Relaxed point defects in HfNI (R-3m)

Each is one defect in a periodic cell, named by the atoms that it adds and removes. Nearby atoms may have rearranged, and its site needn't be the most stable one. Unless it was free, the lattice is the bulk crystal's, which may come from another functional.

One interstitial I atom (Hf16I17N16, charge +1), loosely relaxed in r2SCAN+rVV10:
49
Lattice="1.8439 -9.5813 0 -9.2196 -3.1938 0 0 -4.2584 -10.5071" pbc="T T T"
I 0.534 -9.718 -9.362
I -0.82 -7.456 -9.395
I -7.057 -15.186 -8.713
I -3.657 -14.929 -8.66
I -1.997 -4.914 -8.721
I -5.529 -11.722 -8.633
I -2.02 -11.735 -8.612
I -7.37 -8.606 -8.626
I -3.851 -8.556 -8.615
Hf -5.509 -13.837 -6.48
Hf -0.012 -10.688 -6.454
Hf -3.687 -10.635 -6.47
Hf -5.53 -7.446 -6.468
Hf -1.894 -7.439 -6.454
Hf 0.009 -4.295 -6.462
Hf -7.331 -10.647 -6.441
Hf -3.724 -4.237 -6.439
N -7.413 -12.783 -6.147
N -3.707 -12.761 -6.054
N -5.525 -9.586 -6.057
N -1.791 -9.541 -6.142
N -0.015 -6.458 -6.144
N -7.374 -6.397 -6.083
N -3.689 -6.353 -6.077
N -1.827 -3.202 -6.083
N -5.532 -13.821 -4.38
N -7.36 -10.654 -4.368
N -3.638 -10.617 -4.355
N -0.008 -10.647 -4.366
N -5.502 -7.437 -4.358
N -1.859 -7.445 -4.36
N 0.006 -4.3 -4.374
N -3.691 -4.228 -4.333
Hf -7.374 -12.776 -3.997
Hf -5.498 -9.569 -3.957
Hf -1.825 -9.566 -3.965
Hf -7.359 -6.382 -3.988
Hf -0.001 -6.407 -3.985
Hf -1.839 -3.2 -3.96
Hf -3.686 -12.754 -3.941
Hf -3.692 -6.37 -3.945
I -7.326 -8.497 -1.907
I 0.047 -2.075 -1.914
I -5.514 -11.704 -1.78
I -3.649 -8.495 -1.754
I 0.033 -8.49 -1.779
I -5.521 -5.307 -1.76
I -1.818 -5.331 -1.804
I -3.642 -2.11 -1.746

One interstitial I atom (Hf16I17N16, charge -1), relaxed in r2SCAN+rVV10:
49
Lattice="1.8439 -9.5813 0 -9.2196 -3.1938 0 0 -4.2584 -10.5071" pbc="T T T"
I -7.372 -8.476 -8.762
I -1.903 -11.743 -8.749
I -3.673 -8.518 -8.72
I 0.04 -8.538 -8.747
I -1.842 -5.341 -8.727
I -7.531 -14.992 -8.487
I -5.529 -11.539 -8.474
I -5.414 -5.409 -8.462
Hf -5.539 -13.859 -6.523
Hf -0.025 -10.657 -6.497
Hf -7.367 -10.624 -6.492
Hf -3.676 -10.631 -6.483
Hf -5.503 -7.454 -6.472
Hf -1.801 -7.457 -6.538
Hf -3.685 -4.275 -6.474
Hf -0.041 -4.257 -6.505
N 0.03 -6.366 -6.16
N -7.398 -12.776 -6.126
N -3.683 -12.77 -6.113
N -1.839 -9.581 -6.141
N -5.525 -9.533 -6.076
N -7.397 -6.45 -6.129
N -3.598 -6.42 -6.098
N -1.932 -3.193 -6.084
N -5.532 -13.892 -4.447
N -7.375 -10.655 -4.41
N -3.66 -10.648 -4.396
N 0 -10.649 -4.38
N -1.75 -7.456 -4.437
N -5.505 -7.394 -4.392
N -3.711 -4.284 -4.362
N -0.084 -4.229 -4.424
Hf -7.382 -12.794 -4.039
Hf -3.691 -12.801 -4.031
Hf -5.519 -9.566 -3.999
Hf -1.815 -9.573 -4.024
Hf -7.398 -6.389 -4.05
Hf -3.641 -6.393 -4.017
Hf 0.003 -6.374 -4.048
Hf -1.881 -3.193 -3.984
I -7.487 -8.436 -2.06
I -5.532 -11.888 -2.049
I -3.531 -8.428 -2.031
I 0.07 -8.491 -1.774
I -5.524 -5.37 -1.761
I -1.844 -5.304 -1.792
I -3.715 -2.114 -1.776
I -0.015 -2.129 -1.801
I -5.532 -9.586 -0.004

One interstitial I atom (Hf16I17N16, charge +2, atomic moments summing to 0.7 μB), loosely relaxed in r2SCAN+rVV10:
49
Lattice="1.8439 -9.5813 0 -9.2196 -3.1938 0 0 -4.2584 -10.5071" pbc="T T T"
I 0.413 -10.072 -9.351
I -0.598 -7.582 -9.274
I -6.899 -15.283 -8.903
I -3.622 -14.923 -8.65
I -5.679 -11.764 -8.702
I -2.174 -11.83 -8.719
I -1.929 -4.999 -8.749
I -7.295 -8.562 -8.64
I -3.788 -8.529 -8.643
Hf -5.511 -13.826 -6.482
Hf -3.696 -10.615 -6.462
Hf -5.52 -7.429 -6.464
Hf 0.011 -4.271 -6.45
Hf -0.03 -10.659 -6.372
Hf -7.349 -10.621 -6.43
Hf -1.887 -7.426 -6.43
Hf -3.709 -4.23 -6.442
N -7.435 -12.774 -6.153
N -3.709 -12.743 -6.075
N -5.527 -9.575 -6.069
N -1.806 -9.543 -6.13
N -7.379 -6.376 -6.092
N -0.016 -6.419 -6.124
N -3.679 -6.34 -6.075
N -1.823 -3.169 -6.104
N -5.539 -13.801 -4.388
N -7.367 -10.633 -4.363
N -3.652 -10.602 -4.359
N -5.512 -7.421 -4.36
N 0.001 -4.269 -4.368
N -0.013 -10.63 -4.323
N -1.858 -7.435 -4.346
N -3.686 -4.211 -4.345
Hf -7.371 -12.756 -3.976
Hf -5.508 -9.552 -3.952
Hf -7.364 -6.359 -3.979
Hf -0.004 -6.384 -3.962
Hf -3.688 -12.739 -3.946
Hf -1.845 -9.551 -3.932
Hf -3.696 -6.356 -3.936
Hf -1.841 -3.188 -3.94
I -7.334 -8.469 -1.87
I 0.029 -2.063 -1.884
I -5.511 -11.677 -1.807
I -3.67 -8.486 -1.759
I 0.028 -8.48 -1.775
I -5.521 -5.29 -1.774
I -1.83 -5.3 -1.793
I -3.649 -2.099 -1.746

One interstitial Hf atom (Hf17I16N16, charge +4), loosely relaxed in r2SCAN+rVV10:
49
Lattice="1.8439 -9.5813 0 -9.2196 -3.1938 0 0 -4.2584 -10.5071" pbc="T T T"
Hf 0 -10.646 -10.465
I -7.272 -14.966 -8.857
I -1.945 -11.785 -8.856
I -0.019 -8.399 -8.832
I -5.529 -11.702 -8.651
I -3.684 -14.923 -8.646
I -7.386 -8.524 -8.645
I -3.717 -8.515 -8.645
I -1.87 -5.327 -8.611
Hf -5.464 -13.802 -6.48
Hf -7.337 -10.639 -6.465
Hf -3.694 -10.627 -6.463
Hf -5.58 -7.461 -6.479
Hf -0.017 -4.29 -6.462
Hf 0.019 -10.616 -6.38
Hf -1.914 -7.459 -6.447
Hf -3.66 -4.3 -6.423
N -7.356 -12.777 -6.111
N -3.586 -12.755 -6.087
N -5.538 -9.594 -6.058
N -1.829 -9.587 -6.103
N -0.022 -6.456 -6.101
N -7.458 -6.346 -6.106
N -1.825 -3.133 -6.089
N -3.749 -6.43 -6.035
N -5.472 -13.796 -4.384
N -3.685 -10.632 -4.362
N -7.394 -10.638 -4.317
N 0.02 -10.575 -4.319
N -5.635 -7.471 -4.332
N -1.866 -7.449 -4.309
N -3.606 -4.298 -4.314
N -0.02 -4.317 -4.331
Hf -7.307 -12.767 -3.973
Hf -5.528 -9.599 -3.957
Hf -1.885 -9.587 -3.956
Hf -0.021 -6.416 -4.04
Hf -7.404 -6.344 -3.997
Hf -1.829 -3.16 -3.958
Hf -3.641 -12.765 -3.941
Hf -3.758 -6.424 -3.94
I -5.504 -11.708 -1.774
I -3.682 -8.526 -1.771
I -5.531 -5.304 -1.774
I -3.677 -2.119 -1.777
I 0.026 -2.133 -1.808
I 0.011 -8.637 -1.589
I -7.275 -8.437 -1.561
I -1.95 -5.26 -1.562

One interstitial Hf atom (Hf17I16N16, charge +3, atomic moments summing to 0.7 μB), relaxed in r2SCAN+rVV10:
49
Lattice="1.8439 -9.5813 0 -9.2196 -3.1938 0 0 -4.2584 -10.5071" pbc="T T T"
Hf -0.001 -10.645 -10.464
I -7.279 -14.969 -8.828
I -1.935 -11.776 -8.785
I -0.013 -8.415 -8.751
I -5.53 -11.713 -8.656
I -3.688 -14.921 -8.646
I -7.382 -8.52 -8.648
I -3.706 -8.52 -8.648
I -1.862 -5.327 -8.621
Hf -5.477 -13.809 -6.473
Hf -7.339 -10.646 -6.473
Hf -3.69 -10.629 -6.462
Hf -5.57 -7.46 -6.479
Hf -1.898 -7.46 -6.451
Hf -0.014 -4.29 -6.46
Hf 0.005 -10.619 -6.397
Hf -3.664 -4.291 -6.433
N -7.361 -12.788 -6.107
N -3.605 -12.761 -6.082
N -5.534 -9.59 -6.066
N -1.836 -9.58 -6.082
N -7.448 -6.355 -6.101
N -0.011 -6.443 -6.097
N -1.824 -3.143 -6.088
N -3.738 -6.421 -6.045
N -5.483 -13.805 -4.375
N -3.688 -10.636 -4.354
N -7.385 -10.646 -4.339
N 0.01 -10.589 -4.323
N -5.615 -7.465 -4.338
N -1.859 -7.438 -4.313
N -3.616 -4.29 -4.32
N -0.021 -4.308 -4.331
Hf -7.322 -12.767 -3.969
Hf -5.531 -9.597 -3.958
Hf -7.4 -6.353 -3.988
Hf -0.006 -6.414 -4.024
Hf -1.831 -3.16 -3.959
Hf -3.65 -12.765 -3.941
Hf -1.881 -9.58 -3.947
Hf -3.744 -6.417 -3.947
I -5.509 -11.712 -1.772
I -3.685 -8.516 -1.764
I -5.542 -5.303 -1.775
I -3.688 -2.12 -1.773
I 0.026 -2.131 -1.798
I 0.008 -8.615 -1.668
I -7.288 -8.445 -1.635
I -1.941 -5.258 -1.592

N in place of one I atom (Hf16I15N17, charge -2), relaxed in r2SCAN+rVV10:
48
Lattice="1.8439 -9.5813 0 -9.2196 -3.1938 0 0 -4.2584 -10.5071" pbc="T T T"
I -3.696 -14.903 -8.778
I -7.419 -8.561 -8.751
I -3.605 -8.538 -8.761
I -1.787 -5.388 -8.758
I -7.428 -14.826 -8.746
I -5.624 -11.714 -8.748
I -1.834 -11.652 -8.749
N -0.006 -8.511 -7.425
Hf -7.597 -10.762 -6.617
Hf -0.012 -10.396 -6.617
Hf -1.637 -7.567 -6.621
Hf -5.479 -13.87 -6.511
Hf -3.754 -10.677 -6.506
Hf -5.496 -7.475 -6.532
Hf -3.651 -4.275 -6.533
Hf -0.005 -4.182 -6.508
N -5.535 -9.57 -6.155
N -3.705 -6.379 -6.161
N -1.859 -3.199 -6.156
N -7.233 -12.857 -6.083
N -3.662 -12.811 -6.144
N -2.005 -9.662 -6.087
N -7.331 -6.396 -6.144
N -0.012 -6.206 -6.087
N -5.468 -13.873 -4.373
N -7.451 -10.676 -4.431
N -3.77 -10.706 -4.382
N -0.008 -10.562 -4.432
N -5.508 -7.468 -4.413
N -1.785 -7.482 -4.436
N -3.66 -4.265 -4.413
N 0.012 -4.148 -4.384
Hf -5.582 -9.612 -4.08
Hf -3.65 -6.408 -4.091
Hf -1.841 -3.134 -4.08
Hf -7.365 -12.781 -4.023
Hf -3.672 -12.803 -4.017
Hf -1.876 -9.587 -4.03
Hf -7.343 -6.385 -4.017
Hf -0.011 -6.353 -4.031
I -5.54 -11.721 -1.803
I -7.371 -8.51 -1.834
I -3.691 -8.52 -1.847
I -0.005 -8.513 -1.772
I -5.494 -5.334 -1.803
I -1.835 -5.308 -1.847
I -3.681 -2.129 -1.835
I 0.006 -2.119 -1.798

N in place of one Hf atom (Hf15I16N17, charge +1), loosely relaxed in r2SCAN+rVV10:
48
Lattice="1.8439 -9.5813 0 -9.2196 -3.1938 0 0 -4.2584 -10.5071" pbc="T T T"
I -1.974 -11.664 -8.856
I -0.05 -8.54 -8.862
I -5.617 -11.768 -8.785
I -3.737 -8.462 -8.813
I -7.495 -14.96 -8.696
I -3.791 -14.95 -8.703
I -7.436 -8.547 -8.723
I -1.879 -5.252 -8.702
Hf -5.562 -13.832 -6.489
Hf -7.345 -10.684 -6.51
Hf -3.671 -10.656 -6.501
Hf -0.035 -10.629 -6.507
Hf -5.514 -7.504 -6.491
Hf -1.837 -7.49 -6.513
Hf -3.745 -4.255 -6.512
N -7.326 -12.791 -6.124
N -3.753 -12.772 -6.142
N -0.346 -12.592 -6.101
N -5.466 -9.563 -6.126
N -1.871 -9.592 -6.146
N 0.021 -6.758 -6.104
N -3.733 -6.436 -6.136
N -8.693 -7.074 -5.871
N -7.49 -6.454 -5.929
N 0.169 -4.153 -4.578
N -5.503 -13.876 -4.367
N -7.279 -10.659 -4.38
N -3.666 -10.661 -4.392
N 0.027 -10.569 -4.387
N -1.883 -7.472 -4.392
N -5.549 -7.446 -4.372
N -3.758 -4.301 -4.39
Hf 0.023 -6.483 -4.116
Hf -1.936 -3.138 -4.112
Hf -7.354 -12.775 -3.979
Hf -3.693 -12.77 -3.991
Hf -5.501 -9.591 -3.976
Hf -1.845 -9.57 -3.994
Hf -3.681 -6.401 -4.013
Hf -7.232 -6.325 -3.748
I -1.767 -5.288 -1.974
I -5.507 -11.718 -1.787
I -7.373 -8.542 -1.802
I -3.667 -8.519 -1.799
I 0.015 -8.488 -1.818
I -3.664 -2.143 -1.844
I -0.002 -2.131 -1.812
I -5.456 -5.298 -1.703

N in place of one Hf atom (Hf15I16N17, charge -1), loosely relaxed in r2SCAN+rVV10:
48
Lattice="1.8439 -9.5813 0 -9.2196 -3.1938 0 0 -4.2584 -10.5071" pbc="T T T"
I -1.915 -11.721 -8.808
I -0.016 -8.534 -8.794
I -3.79 -14.955 -8.651
I -5.528 -11.723 -8.719
I -3.702 -8.523 -8.74
I -7.415 -14.919 -8.644
I -7.411 -8.533 -8.631
I -1.872 -5.327 -8.625
Hf -0.029 -10.617 -6.564
Hf -1.858 -7.475 -6.566
Hf -3.74 -4.262 -6.56
Hf -5.588 -13.82 -6.547
Hf -7.366 -10.662 -6.55
Hf -3.673 -10.659 -6.542
Hf -5.536 -7.517 -6.531
N -1.872 -9.594 -6.153
N -7.329 -12.767 -6.123
N -3.756 -12.777 -6.146
N -0.343 -12.587 -6.109
N -5.471 -9.568 -6.115
N 0.003 -6.745 -6.098
N -3.755 -6.446 -6.132
N -8.681 -7.116 -5.862
N -7.522 -6.467 -5.901
N 0.149 -4.154 -4.568
N -5.512 -13.871 -4.382
N -3.675 -10.662 -4.403
N -7.293 -10.645 -4.384
N 0.033 -10.566 -4.402
N -1.901 -7.474 -4.399
N -5.574 -7.442 -4.375
N -3.758 -4.307 -4.405
Hf 0.006 -6.481 -4.124
Hf -1.934 -3.132 -4.136
Hf -7.356 -12.767 -4.009
Hf -3.694 -12.774 -4.028
Hf -5.511 -9.588 -4
Hf -1.849 -9.573 -4.034
Hf -3.7 -6.404 -4.041
Hf -7.241 -6.313 -3.749
I -1.774 -5.284 -1.967
I -3.673 -2.134 -1.852
I -5.511 -11.714 -1.795
I -7.401 -8.527 -1.794
I -3.662 -8.501 -1.795
I 0.02 -8.497 -1.824
I -0.003 -2.127 -1.793
I -5.45 -5.288 -1.701

N in place of one Hf atom (Hf15I16N17, charge -3), relaxed in r2SCAN+rVV10:
48
Lattice="1.8439 -9.5813 0 -9.2196 -3.1938 0 0 -4.2584 -10.5071" pbc="T T T"
I -3.642 -14.895 -8.797
I -3.67 -8.569 -8.754
I 0 -8.583 -8.807
I -7.349 -14.919 -8.666
I -1.802 -11.763 -8.666
I -5.505 -11.738 -8.748
I -1.825 -5.371 -8.67
I -7.381 -8.533 -8.624
Hf -5.511 -13.859 -6.553
Hf -7.37 -10.674 -6.554
Hf -1.843 -7.501 -6.571
Hf -3.668 -10.682 -6.52
Hf 0.049 -10.654 -6.487
Hf -5.49 -7.469 -6.545
Hf -3.639 -4.312 -6.477
N -7.387 -12.762 -6.137
N -3.67 -12.79 -6.136
N -5.477 -9.637 -6.133
N -1.848 -9.617 -6.147
N -0.015 -6.755 -6.14
N -3.689 -6.402 -6.129
N -7.014 -6.221 -6.12
N -1.865 -3.24 -6.048
N -0.525 -3.165 -5.489
N -0.134 -4.235 -4.515
N -5.559 -13.783 -4.393
N -3.672 -10.677 -4.385
N -7.34 -10.638 -4.399
N -0.044 -10.541 -4.363
N -5.514 -7.519 -4.383
N -1.915 -7.465 -4.396
N -3.737 -4.311 -4.353
Hf -7.384 -6.361 -4.165
Hf -0.041 -6.424 -4.18
Hf -7.395 -12.756 -4.031
Hf -3.71 -12.795 -4.028
Hf -5.532 -9.604 -4.042
Hf -1.87 -9.567 -4.025
Hf -3.727 -6.415 -4.013
Hf -1.915 -3.146 -3.9
I -7.468 -8.473 -1.931
I -5.552 -11.692 -1.779
I -3.716 -8.519 -1.77
I -0.02 -8.488 -1.798
I -5.596 -5.341 -1.82
I -1.883 -5.303 -1.797
I -3.731 -2.107 -1.759
I -0.019 -2.106 -1.815

N in place of one Hf atom (Hf15I16N17, charge -5), relaxed in r2SCAN+rVV10:
48
Lattice="1.8439 -9.5813 0 -9.2196 -3.1938 0 0 -4.2584 -10.5071" pbc="T T T"
I -3.695 -14.923 -8.884
I -1.91 -11.704 -8.876
I -5.563 -11.758 -8.777
I -3.7 -8.553 -8.797
I -0.02 -8.579 -8.848
I -7.405 -14.958 -8.596
I -7.386 -8.529 -8.589
I -1.857 -5.318 -8.614
Hf -1.823 -7.491 -6.574
Hf -5.56 -13.884 -6.51
Hf -7.363 -10.726 -6.536
Hf -3.666 -10.699 -6.537
Hf -0.055 -10.652 -6.521
Hf -5.438 -7.531 -6.514
Hf -3.848 -4.322 -6.524
N -3.774 -12.77 -6.171
N -1.891 -9.578 -6.175
N 0.02 -6.786 -6.155
N -3.666 -6.484 -6.155
N -7.399 -12.789 -6.122
N -0.622 -12.537 -6.097
N -5.473 -9.714 -6.14
N -6.807 -6.163 -6.073
N -0.017 -2.911 -4.997
N -0.016 -4.298 -4.519
N -7.335 -10.659 -4.38
N -3.637 -10.68 -4.4
N -0.056 -10.515 -4.376
N -5.439 -7.619 -4.373
N -1.856 -7.454 -4.399
N -3.862 -4.403 -4.4
N -5.533 -13.727 -4.346
Hf 0.008 -6.342 -4.197
Hf -7.391 -6.319 -4.117
Hf -1.867 -3.11 -4.145
Hf -7.399 -12.789 -4.03
Hf -3.699 -12.8 -4.028
Hf -5.505 -9.653 -4.04
Hf -1.861 -9.541 -4.039
Hf -3.71 -6.456 -4.048
I -1.869 -5.317 -1.872
I -5.516 -11.717 -1.751
I -7.377 -8.518 -1.829
I -3.66 -8.542 -1.768
I -0.007 -8.495 -1.775
I -5.572 -5.365 -1.789
I -3.675 -2.154 -1.845
I -0.014 -2.128 -1.712

N in place of one Hf atom (Hf15I16N17, charge -2, atomic moments summing to 0.7 μB), loosely relaxed in r2SCAN+rVV10:
48
Lattice="1.8439 -9.5813 0 -9.2196 -3.1938 0 0 -4.2584 -10.5071" pbc="T T T"
I -3.649 -14.904 -8.781
I -0.002 -8.563 -8.797
I -7.352 -14.92 -8.674
I -1.808 -11.758 -8.664
I -5.505 -11.727 -8.737
I -3.671 -8.569 -8.739
I -7.389 -8.517 -8.619
I -1.816 -5.348 -8.639
Hf -5.523 -13.854 -6.552
Hf -7.375 -10.663 -6.552
Hf -1.838 -7.493 -6.567
Hf -3.67 -10.676 -6.527
Hf 0.051 -10.65 -6.513
Hf -5.497 -7.473 -6.544
Hf -3.681 -4.337 -6.5
N -7.406 -12.759 -6.129
N -3.681 -12.79 -6.133
N -5.48 -9.635 -6.124
N -1.832 -9.617 -6.141
N -0.016 -6.723 -6.127
N -3.693 -6.395 -6.119
N -7.015 -6.215 -6.095
N -1.847 -3.274 -6.029
N -0.512 -3.249 -5.629
N -0.139 -4.158 -4.575
N -5.571 -13.772 -4.386
N -3.662 -10.67 -4.385
N -7.343 -10.641 -4.394
N -0.046 -10.634 -4.373
N -5.492 -7.52 -4.376
N -1.913 -7.473 -4.395
N -3.735 -4.269 -4.36
Hf -0.041 -6.433 -4.168
Hf -7.33 -6.341 -4.131
Hf -7.399 -12.757 -4.026
Hf -3.725 -12.777 -4.021
Hf -5.528 -9.606 -4.032
Hf -1.866 -9.576 -4.025
Hf -3.717 -6.417 -4.007
Hf -1.978 -3.147 -3.859
I -7.459 -8.484 -1.949
I -5.549 -11.694 -1.775
I -3.705 -8.522 -1.768
I -0.014 -8.495 -1.821
I -5.567 -5.33 -1.818
I -1.861 -5.314 -1.82
I -0.029 -2.124 -1.822
I -3.733 -2.117 -1.739

N in place of one Hf atom (Hf15I16N17, charge -4, atomic moments summing to 0.7 μB), loosely relaxed in r2SCAN+rVV10:
48
Lattice="1.8439 -9.5813 0 -9.2196 -3.1938 0 0 -4.2584 -10.5071" pbc="T T T"
I -3.71 -14.889 -8.865
I -1.922 -11.674 -8.892
I -0.042 -8.549 -8.882
I -5.577 -11.717 -8.791
I -3.736 -8.515 -8.803
I -7.414 -14.94 -8.606
I -7.433 -8.505 -8.556
I -1.861 -5.295 -8.613
Hf -5.541 -13.831 -6.558
Hf -7.359 -10.73 -6.554
Hf -3.719 -10.649 -6.567
Hf -0.082 -10.575 -6.589
Hf -1.872 -7.483 -6.585
Hf -3.81 -4.244 -6.571
Hf -5.491 -7.463 -6.529
N -7.405 -12.811 -6.15
N -3.76 -12.723 -6.192
N -0.494 -12.507 -6.151
N -1.941 -9.572 -6.199
N -3.697 -6.394 -6.167
N -5.511 -9.638 -6.136
N -0.001 -6.905 -6.118
N -6.938 -6.146 -6.093
N 0.517 -4.682 -4.485
N -0.132 -3.525 -4.477
N -5.544 -13.729 -4.384
N -7.268 -10.735 -4.38
N -3.688 -10.65 -4.41
N -0.071 -10.487 -4.414
N -5.435 -7.546 -4.383
N -1.939 -7.498 -4.414
N -3.844 -4.295 -4.431
Hf -2.086 -2.998 -4.153
Hf -1.913 -9.544 -4.051
Hf 0.051 -6.639 -4.118
Hf -3.706 -6.394 -4.071
Hf -7.281 -6.343 -4.108
Hf -7.374 -12.809 -4.035
Hf -3.745 -12.758 -4.046
Hf -5.519 -9.604 -4.031
I -1.762 -5.243 -2.054
I -5.51 -11.698 -1.759
I -3.66 -8.493 -1.773
I -0.003 -8.51 -1.767
I -5.518 -5.323 -1.819
I -3.718 -2.113 -1.801
I -7.316 -8.537 -1.728
I 0.017 -2.052 -1.699

I in place of one N atom (Hf16I17N15, charge +2), relaxed in r2SCAN+rVV10:
48
Lattice="1.8439 -9.5813 0 -9.2196 -3.1938 0 0 -4.2584 -10.5071" pbc="T T T"
I -7.378 -14.894 -8.819
I -7.332 -8.546 -8.835
I -1.863 -5.335 -8.8
I -3.684 -14.907 -8.722
I -5.561 -11.727 -8.722
I -1.853 -11.706 -8.746
I -3.689 -8.49 -8.719
I 0.004 -8.538 -8.725
Hf 0.066 -4.285 -6.934
Hf -5.516 -13.868 -6.559
Hf -3.725 -10.625 -6.571
Hf -1.807 -7.451 -6.556
Hf -7.37 -10.698 -6.541
Hf -0.043 -10.662 -6.537
Hf -5.482 -7.43 -6.542
Hf -3.695 -4.213 -6.534
N -7.381 -12.888 -6.126
N -3.72 -12.731 -6.15
N -1.9 -9.581 -6.149
N -5.595 -9.547 -6.125
N -7.321 -6.42 -6.127
N 0.056 -6.431 -6.124
N -3.597 -6.332 -6.124
N -1.894 -3.165 -6.097
N -5.476 -13.826 -4.404
N -7.314 -10.804 -4.396
N -3.742 -10.613 -4.421
N -0.104 -10.551 -4.375
N -1.825 -7.505 -4.4
N -5.365 -7.42 -4.398
N -3.821 -4.211 -4.374
I -0.034 -4.244 -4.263
Hf -7.357 -12.875 -4.007
Hf -3.759 -12.697 -4.021
Hf -5.527 -9.585 -4.004
Hf -1.947 -9.561 -4.021
Hf -3.592 -6.356 -4.005
Hf 0.06 -6.865 -3.863
Hf -6.936 -6.203 -3.87
Hf -2.285 -2.942 -3.837
I -5.556 -11.717 -1.805
I -7.3 -8.547 -1.796
I -3.695 -8.491 -1.808
I -0.002 -8.593 -1.665
I -5.469 -5.277 -1.671
I -1.877 -5.338 -1.726
I 0.007 -2.092 -1.741
I -3.819 -2.049 -1.668

I in place of one Hf atom (Hf15I17N16, charge +1), loosely relaxed in r2SCAN+rVV10:
48
Lattice="1.8439 -9.5813 0 -9.2196 -3.1938 0 0 -4.2584 -10.5071" pbc="T T T"
I -7.373 -14.865 -8.776
I -7.343 -8.544 -8.764
I -1.888 -5.351 -8.753
I -3.685 -14.903 -8.71
I -5.531 -11.703 -8.72
I -1.851 -11.714 -8.707
I -3.697 -8.522 -8.719
I 0.001 -8.52 -8.714
Hf -5.528 -13.818 -6.529
Hf -7.349 -10.657 -6.529
Hf -3.68 -10.647 -6.533
Hf -0.004 -10.614 -6.529
Hf -5.51 -7.465 -6.529
Hf -1.861 -7.463 -6.527
Hf -3.716 -4.267 -6.528
I -0.005 -4.25 -6.548
N -7.373 -12.78 -6.131
N -3.697 -12.774 -6.128
N -5.528 -9.583 -6.127
N -1.85 -9.575 -6.126
N -7.355 -6.378 -6.102
N -3.687 -6.391 -6.128
N 0.006 -6.423 -6.101
N -1.863 -3.177 -6.1
N 0.003 -4.261 -4.452
N -5.523 -13.84 -4.404
N -7.374 -10.661 -4.405
N -3.689 -10.642 -4.402
N -0.014 -10.641 -4.405
N -1.839 -7.453 -4.401
N -5.522 -7.438 -4.405
N -3.692 -4.242 -4.407
Hf -7.376 -12.784 -4.004
Hf -3.695 -12.762 -4.002
Hf -5.528 -9.582 -4.004
Hf -1.857 -9.58 -4
Hf -7.33 -6.364 -3.961
Hf -3.681 -6.381 -4.002
Hf 0.004 -6.44 -3.962
Hf -1.888 -3.167 -3.958
I -5.531 -11.704 -1.814
I -7.388 -8.518 -1.833
I -3.69 -8.515 -1.81
I 0.007 -8.53 -1.8
I -5.511 -5.315 -1.807
I -1.829 -5.309 -1.831
I -3.695 -2.122 -1.8
I -0.001 -2.142 -1.831

I in place of one Hf atom (Hf15I17N16, charge -1), loosely relaxed in r2SCAN+rVV10:
48
Lattice="1.8439 -9.5813 0 -9.2196 -3.1938 0 0 -4.2584 -10.5071" pbc="T T T"
I -7.391 -14.823 -9.061
I -3.696 -14.92 -8.719
I -5.521 -11.733 -8.695
I -1.866 -11.733 -8.716
I -7.339 -8.571 -8.699
I -3.667 -8.555 -8.72
I -0.005 -8.547 -8.745
I -1.9 -5.367 -8.699
Hf -5.539 -13.824 -6.498
Hf -7.373 -10.655 -6.523
Hf -3.67 -10.669 -6.512
Hf -0.022 -10.61 -6.496
Hf -5.454 -7.524 -6.526
Hf -1.818 -7.467 -6.53
Hf -3.776 -4.323 -6.525
I 0.003 -3.539 -6.431
N -7.38 -12.76 -6.128
N -3.733 -12.789 -6.106
N -0.285 -12.712 -6.074
N -5.475 -9.622 -6.098
N -1.843 -9.596 -6.112
N 0.008 -6.66 -6.076
N -3.689 -6.424 -6.103
N -7.121 -6.347 -6.073
N -5.547 -13.842 -4.367
N -7.318 -10.655 -4.364
N -3.651 -10.671 -4.371
N 0.001 -10.632 -4.372
N -5.494 -7.501 -4.35
N -1.88 -7.475 -4.365
N -3.758 -4.292 -4.361
N 0.004 -4.164 -4.402
Hf 0.008 -6.447 -4.08
Hf -7.374 -12.773 -4
Hf -3.708 -12.783 -3.983
Hf -5.505 -9.612 -3.989
Hf -1.85 -9.577 -3.99
Hf -3.686 -6.417 -3.99
Hf -7.281 -6.377 -3.94
Hf -1.955 -3.165 -3.95
I -5.521 -11.725 -1.785
I -7.42 -8.523 -1.826
I -3.68 -8.529 -1.751
I 0.005 -8.508 -1.81
I -5.527 -5.335 -1.76
I -1.826 -5.316 -1.842
I -3.691 -2.141 -1.773
I -0.003 -2.121 -1.784

I in place of one Hf atom (Hf15I17N16, charge -3), loosely relaxed in r2SCAN+rVV10:
48
Lattice="1.8439 -9.5813 0 -9.2196 -3.1938 0 0 -4.2584 -10.5071" pbc="T T T"
I -7.389 -14.585 -9.98
I -3.755 -14.973 -8.748
I -5.525 -11.79 -8.657
I -1.834 -11.754 -8.739
I -7.293 -8.65 -8.71
I -3.682 -8.612 -8.699
I 0 -8.612 -8.704
I -1.937 -5.44 -8.721
I -7.383 -15.718 -7.544
Hf -7.377 -10.685 -6.487
Hf -3.65 -10.694 -6.47
Hf -5.461 -7.516 -6.467
Hf -1.833 -7.488 -6.501
Hf -5.482 -13.826 -6.396
Hf -0.068 -10.63 -6.387
Hf -3.769 -4.323 -6.448
N -7.378 -12.763 -6.067
N -3.688 -12.786 -6.065
N -5.459 -9.684 -6.086
N -1.87 -9.584 -6.076
N -0.003 -6.698 -6.1
N -3.694 -6.479 -6.079
N -0.49 -12.592 -5.953
N -6.908 -6.198 -5.976
N -5.56 -13.791 -4.297
N -3.622 -10.695 -4.343
N -7.338 -10.607 -4.34
N 0.03 -10.603 -4.302
N -5.514 -7.598 -4.293
N -1.885 -7.466 -4.341
N -3.763 -4.409 -4.3
N 0.021 -4.2 -4.333
Hf -0.01 -6.342 -4.122
Hf -7.378 -12.742 -3.97
Hf -5.491 -9.658 -3.994
Hf -1.843 -9.581 -3.957
Hf -3.712 -6.473 -3.954
Hf -7.356 -6.4 -4.041
Hf -1.841 -3.23 -4.009
Hf -3.66 -12.826 -3.944
I -0.066 -8.555 -1.865
I -5.438 -11.779 -1.821
I -7.429 -8.496 -1.8
I -1.844 -5.338 -1.761
I -3.664 -2.183 -1.77
I -3.689 -8.569 -1.695
I -5.55 -5.399 -1.735
I -0.008 -2.115 -1.707
